Relaxed structures from a DFT study of interstitial F in a stack of monoclinic HfO2(010) between TiN(001) electrodes with 3.7 more O per nm²

They can include metastable forms and reference structures, such as a clean host or a free molecule. Learned potentials proposed many of the starting structures, and made any amorphous part.

A periodic cell (FHf56N60O120Ti60), relaxed in r2SCAN:
297
Lattice="10.59 0 0 3.6134 10.0883 0 -0.6001 1.0899 30.2853" pbc="T T T"
N 8.767 0.321 0.027
N 4.687 1.181 0.085
N 11.149 2.033 0.089
N 7.03 2.859 0.094
N 2.941 3.724 0.06
N 9.409 4.512 0.112
N 5.315 5.406 0.148
N 11.802 6.187 0.07
N 7.67 7.061 0.086
N 3.538 7.944 0.056
N 10.025 8.72 0.124
N 5.922 9.632 0.084
Ti 8.788 0.324 2.145
N 6.737 0.752 2.105
N 2.619 1.605 2.101
N 9.099 2.433 2.105
N 4.984 3.277 2.108
N 11.471 4.116 2.109
N 7.356 4.958 2.138
N 3.251 5.815 2.105
N 9.723 6.622 2.112
N 5.615 7.503 2.095
N 12.084 8.31 2.091
N 7.982 9.161 2.129
N 3.861 10.014 2.092
Ti 4.682 1.16 2.172
Ti 11.152 2.023 2.151
Ti 7.042 2.868 2.177
Ti 2.927 3.712 2.165
Ti 9.412 4.522 2.176
Ti 5.312 5.39 2.188
Ti 11.787 6.202 2.173
Ti 7.665 7.064 2.184
Ti 3.552 7.927 2.161
Ti 10.029 8.728 2.175
Ti 5.924 9.601 2.163
Ti 2.616 1.597 4.242
Ti 9.106 2.422 4.235
Ti 4.987 3.267 4.238
Ti 3.251 5.804 4.223
Ti 5.617 7.49 4.228
Ti 12.089 8.319 4.21
N 5.924 9.582 4.248
N 8.792 0.327 4.254
Ti 6.743 0.739 4.256
N 4.68 1.169 4.254
N 11.155 2.015 4.252
N 7.047 2.846 4.264
N 2.935 3.7 4.253
Ti 11.47 4.112 4.29
N 9.415 4.529 4.267
Ti 7.359 4.942 4.288
N 5.302 5.377 4.266
N 11.783 6.216 4.268
Ti 9.722 6.63 4.253
N 7.669 7.054 4.259
N 3.557 7.903 4.25
N 10.04 8.731 4.273
Ti 7.987 9.157 4.279
Ti 3.863 10.011 4.281
Ti 4.676 1.164 6.334
Ti 2.939 3.719 6.342
Ti 5.29 5.379 6.343
Ti 7.665 7.045 6.337
Ti 3.545 7.881 6.343
Ti 5.921 9.561 6.336
Ti 8.791 0.293 6.365
N 6.745 0.73 6.415
N 2.615 1.588 6.401
Ti 0.555 2.031 6.353
N 9.109 2.424 6.41
Ti 7.061 2.826 6.354
N 4.99 3.261 6.387
N 11.475 4.133 6.414
Ti 9.421 4.529 6.36
N 7.355 4.933 6.419
N 3.246 5.804 6.422
Ti 11.795 6.248 6.361
N 9.725 6.626 6.42
N 5.617 7.474 6.374
N 12.1 8.311 6.362
Ti 10.07 8.709 6.384
N 7.991 9.148 6.409
N 3.868 9.995 6.404
N 4.666 1.126 8.358
N 0.575 2.027 8.444
N 7.064 2.806 8.406
N 2.939 3.689 8.372
N 5.303 5.375 8.394
N 11.768 6.255 8.446
N 7.657 7.037 8.379
N 3.585 7.901 8.365
N 5.932 9.582 8.429
N 12.401 10.385 8.425
Ti 2.565 1.551 8.542
Ti 11.524 4.18 8.544
N 9.421 4.513 8.466
N 10.057 8.695 8.473
Ti 3.83 9.961 8.519
Ti 6.828 0.747 8.57
Ti 4.896 3.216 8.599
Ti 7.319 4.848 8.557
Ti 9.639 6.625 8.593
Ti 5.704 7.462 8.625
Ti 7.988 9.23 8.551
Ti 9.184 2.466 8.682
Ti 3.32 5.872 8.807
Ti 12.151 8.155 9.029
O 4.833 2.75 10.353
O 5.737 7.502 10.432
O 2.295 1.499 10.53
O 1.219 4.296 10.498
O 7.232 4.478 10.496
F 3.911 4.968 10.491
O 9.234 6.647 10.505
O 2.722 6.972 10.476
O 8.147 9.377 10.529
O 3.505 9.817 10.508
O 7.045 0.993 10.566
O 9.455 2.275 10.573
O 11.533 8.682 10.727
Hf 0.766 2.551 11.465
Hf 6.395 2.727 11.472
Hf 4.235 8.158 11.517
Hf 9.68 8.376 11.543
Hf 8.773 0.419 11.668
Hf 3.52 0.529 11.88
Hf 2.486 5.379 11.932
Hf 8.002 5.63 11.973
O 5.052 1.585 12.672
O 4.072 6.588 12.733
O 5.637 9.283 12.748
O 10.254 1.482 12.793
O 9.427 6.855 12.923
O 7.653 1.758 13.024
O 1.106 4.04 12.982
O 6.486 4.162 12.989
O 9.056 4.321 13.035
O 2.948 9.11 12.999
O 10.924 9.318 13.011
O 2.269 1.694 13.101
O 3.688 4.185 13.088
O 6.778 6.671 13.149
O 8.289 9.233 13.07
O 12.083 6.607 13.207
Hf 5.174 5.447 13.978
Hf 10.511 5.505 14.041
Hf 4.39 10.477 14.047
Hf 9.694 10.563 14.09
Hf 2.546 3.237 14.501
Hf 7.885 3.282 14.473
Hf 7.036 8.223 14.458
Hf 12.288 8.264 14.464
O 0.909 2.081 15.239
O 6.234 2.165 15.203
O 5.328 7.178 15.151
O 10.672 7.167 15.272
O 3.16 9.613 15.523
O 5.838 9.625 15.507
O 1.346 4.599 15.574
O 4.012 4.585 15.563
O 6.655 4.622 15.581
O 9.307 4.584 15.555
O 8.479 9.633 15.552
O 11.106 9.661 15.587
O 3.57 2.091 15.84
O 8.835 2.11 15.858
O 2.691 7.155 15.873
O 7.979 7.164 15.881
Hf 5.229 3.211 16.622
Hf 10.518 3.183 16.618
Hf 4.38 8.218 16.599
Hf 9.682 8.246 16.64
Hf 7.089 10.506 17.036
Hf 2.623 5.468 17.053
Hf 7.919 5.462 17.066
Hf 12.376 10.514 17.059
O 5.166 1.487 17.755
O 10.451 1.486 17.77
O 4.33 6.526 17.753
O 9.606 6.533 17.78
O 1.193 4.07 18.095
O 6.49 4.073 18.105
O 5.651 9.118 18.06
O 10.945 9.121 18.106
O 3.838 4.068 18.165
O 9.131 4.068 18.171
O 2.997 9.11 18.155
O 8.289 9.12 18.165
O 2.523 1.483 18.483
O 7.813 1.491 18.499
O 6.97 6.528 18.502
O 12.27 6.525 18.503
Hf 5.267 5.452 19.206
Hf 10.563 5.451 19.207
Hf 4.433 10.489 19.191
Hf 9.722 10.507 19.206
Hf 2.569 3.186 19.633
Hf 7.867 3.197 19.649
Hf 7.027 8.239 19.632
Hf 12.32 8.236 19.641
O 0.87 2.109 20.34
O 5.318 7.163 20.335
O 10.616 7.161 20.344
O 6.159 2.123 20.351
O 4.001 4.574 20.677
O 9.301 4.577 20.689
O 3.166 9.616 20.67
O 5.805 9.615 20.73
O 8.455 9.624 20.672
O 11.1 9.622 20.749
O 1.349 4.563 20.754
O 6.645 4.577 20.765
O 3.51 2.118 21.083
O 8.831 2.117 21.068
O 2.677 7.151 21.076
O 7.972 7.162 21.074
Hf 5.207 3.191 21.796
Hf 10.518 3.173 21.789
Hf 4.367 8.22 21.777
Hf 9.669 8.225 21.788
Hf 2.613 5.435 22.223
Hf 7.918 5.47 22.231
Hf 7.062 10.486 22.213
Hf 12.372 10.503 22.219
O -0.134 1.486 22.978
O 5.118 1.51 22.969
O 4.301 6.518 22.964
O 9.599 6.538 22.977
O 1.196 4.022 23.291
O 3.822 4.04 23.303
O 6.476 4.06 23.309
O 9.15 4.085 23.323
O 2.98 9.102 23.29
O 5.628 9.076 23.252
O 8.277 9.108 23.263
O 10.945 9.092 23.267
O 7.784 1.529 23.581
O 1.612 6.519 23.591
O 6.937 6.524 23.64
O 2.48 1.428 23.674
Hf 9.754 10.486 24.319
Hf 5.268 5.442 24.37
Hf 10.588 5.423 24.381
Hf 4.409 10.408 24.38
Hf 2.611 3.108 24.808
Hf 7.922 3.216 24.799
Hf 7.089 8.239 24.82
Hf 12.358 8.192 24.805
O 5.475 7.021 25.648
O 10.754 7.123 25.644
O 6.391 1.968 25.666
O 8.568 9.54 25.728
O 1.052 1.828 25.825
O 3.999 4.47 25.777
O 3.231 9.341 25.801
O 5.8 9.528 25.847
O 11.185 9.706 25.834
O 1.354 4.352 25.889
O 9.369 4.571 25.863
O 9.033 2.092 26.035
O 6.696 4.46 26.048
O 2.768 6.806 25.98
O 8.193 7.09 26.034
O 3.656 2.031 26.284
Hf 9.766 8.374 26.834
Hf 5.235 3.144 26.939
Hf 4.242 7.993 26.855
Hf 10.514 3.139 27.188
Hf 7.978 1.038 27.418
Hf 2.553 5.255 27.381
Hf 8.148 5.577 27.36
Hf 5.953 10.876 27.394
O 9.921 1.24 28.226
O 11.199 5.037 28.213
O 6.345 1.999 28.264
O 1.731 2.588 28.255
O 8.722 3.733 28.262
O 4.158 4.272 28.309
O 5.05 9.084 28.329
O 11.108 9.336 28.285
O 6.54 5.99 28.374
O 3.084 6.956 28.361
O 9.131 7.222 28.358
O 7.546 10.309 28.364
Ti 10.959 5.235 30.109
Ti 3.178 11.085 30.131
Ti 8.526 3.6 30.245
Ti 6.644 6.073 30.185
Ti 5.045 8.67 30.235
Ti 11.43 9.342 30.239
Ti 7.483 10.239 30.175
Ti 6.153 1.898 30.26
Ti 1.982 2.65 30.253
Ti 4.365 4.327 30.266
Ti 2.709 6.957 30.272
Ti 9.089 7.635 30.26
